Relaxed structures: OsTlO3

One point defect at a time was put into OsTlO3: O vacancy; Tl-on-Os antisite. The perfect cell has 40 atoms. Its lattice was held, and the atoms relaxed.

OsTlO3 (R-3), relaxed in r2SCAN:
{"group": "R-3", "cell": {"a": 5.349, "c": 20.442}, "sites": [["O", "18f", 0.0001, 0.386, 0.9501], ["Os", "6c", 0, 0, 0.3334], ["Tl", "6c", 0, 0, 0.1209]]}

A neutral O vacancy in OsTlO3 (R-3), 40-atom cell, spin-polarized, relaxed in r2SCAN:
39
Lattice="-5.3486 -3.088 6.8141 5.3486 -3.088 6.8141 0 6.176 6.8141" pbc="T T T"
Tl -0.047 0.034 2.413
O -1.675 -0.242 5.732
O 0.537 1.548 5.744
O 1.022 -1.309 5.855
Os -2.725 -1.532 6.798
Os -0.03 -0.003 6.833
Os -0.03 3.094 6.841
Os 2.717 -1.486 6.866
O 1.617 -0.18 7.847
O -3.718 -0.1 7.799
O -3.24 -3.092 7.879
O 2.093 -3.084 7.875
O -1.066 -1.243 7.911
O 4.321 -1.069 7.894
O -0.713 1.545 7.869
O 1.618 3.267 7.858
O -1.075 4.335 7.917
Tl 3.144 1.539 9.059
Tl -0.041 -3.13 9.265
Tl -2.655 1.55 9.354
Tl 2.781 -1.505 11.044
Tl -2.77 -1.539 11.073
Tl 0.077 3.053 11.123
O 0.556 -1.55 12.223
O 1.038 -4.449 12.597
O 3.675 0.258 12.55
O 1.035 1.357 12.598
O -1.705 -3.151 12.685
O -1.707 0.055 12.692
O -4.326 1.321 12.685
O -2.006 3.059 12.698
O 3.334 3.114 12.696
Os -0.027 -2.772 13.63
Os -0.03 -0.327 13.627
Os 2.608 1.533 13.617
Os -2.623 1.487 13.69
O 1.623 0.095 14.611
O -1.03 1.051 14.716
Tl 0.053 0.012 18.008

A neutral O vacancy in OsTlO3 (R-3), 40-atom cell, spin-polarized, relaxed in PBEsol (doubtful):
39
Lattice="-5.3439 -3.0853 6.6297 5.3439 -3.0853 6.6297 0 6.1706 6.6297" pbc="T T T"
Tl -0.044 0.031 2.395
O -1.658 -0.265 5.632
O 0.561 1.546 5.614
O 1.034 -1.288 5.655
Os -2.761 -1.548 6.629
Os 2.714 -1.476 6.679
Os -0.03 -0.016 6.66
Os -0.024 3.1 6.667
O -3.73 -0.094 7.568
O -3.264 -3.084 7.682
O 2.075 -3.083 7.696
O -1.09 -1.283 7.659
O 4.334 -1.052 7.676
O 1.637 -0.209 7.674
O -0.646 1.541 7.65
O 1.645 3.294 7.68
O -1.089 4.364 7.676
Tl 3.16 1.539 8.801
Tl -0.047 -3.126 9.069
Tl -2.644 1.551 9.156
Tl -2.787 -1.545 10.765
Tl 2.795 -1.485 10.758
Tl 0.092 3.043 10.832
O 0.546 -1.546 11.872
O 1.042 -4.347 12.177
O 1.049 1.263 12.194
O -1.691 -3.174 12.308
O -1.689 0.084 12.311
O 3.685 0.27 12.278
O -4.31 1.294 12.294
O -2.059 3.039 12.315
O 3.283 3.127 12.329
Os -0.024 -2.778 13.259
Os -0.027 -0.314 13.258
Os -2.62 1.48 13.308
Os 2.578 1.548 13.282
O 1.608 0.089 14.209
O -1.013 1.044 14.308
Tl 0.022 0.009 17.531

A neutral Tl-on-Os antisite in OsTlO3 (R-3), 40-atom cell, spin-polarized, relaxed in r2SCAN:
{"group": "R3", "cell": {"a": 10.697, "c": 20.442}, "sites": [["O", "9b", 0.0031, 0.3097, 0.5505], ["O", "9b", 0.0045, 0.1877, 0.4525], ["O", "9b", 0.005, 0.812, 0.5526], ["O", "9b", 0.0316, 0.6706, 0.1171], ["O", "9b", 0.0394, 0.1991, 0.1062], ["O", "9b", 0.053, 0.8616, 0.2249], ["O", "9b", 0.1646, 0.1424, 0.8836], ["O", "9b", 0.167, 0.0292, 0.7816], ["Os", "3a", 0, 0, 0.8329], ["Os", "9b", 0.1665, 0.8329, 0.501], ["Os", "9b", 0.1684, 0.8304, 0.1681], ["Tl", "3a", 0, 0, 0.156], ["Tl", "3a", 0, 0, 0.3769], ["Tl", "3a", 0, 0, 0.6241], ["Tl", "9b", 0.0028, 0.4983, 0.3763], ["Tl", "9b", 0.1667, 0.8261, 0.9556]]}

A neutral Tl-on-Os antisite in OsTlO3 (R-3), 40-atom cell, spin-polarized, relaxed in PBEsol:
{"group": "R3", "cell": {"a": 10.688, "c": 19.889}, "sites": [["O", "9b", 0.0012, 0.308, 0.0492], ["O", "9b", 0.0047, 0.813, 0.0515], ["O", "9b", 0.0066, 0.1908, 0.9499], ["O", "9b", 0.028, 0.67, 0.6176], ["O", "9b", 0.0495, 0.2, 0.6032], ["O", "9b", 0.0543, 0.8575, 0.7293], ["O", "9b", 0.1647, 0.1371, 0.3847], ["O", "9b", 0.1657, 0.0315, 0.2812], ["Os", "3a", 0, 0, 0.3334], ["Os", "9b", 0.0006, 0.5017, 0.6669], ["Os", "9b", 0.1671, 0.337, 0.6672], ["Tl", "3a", 0, 0, 0.1256], ["Tl", "3a", 0, 0, 0.6636], ["Tl", "3a", 0, 0, 0.875], ["Tl", "9b", 0.1644, 0.335, 0.2089], ["Tl", "9b", 0.1656, 0.8259, 0.458]]}
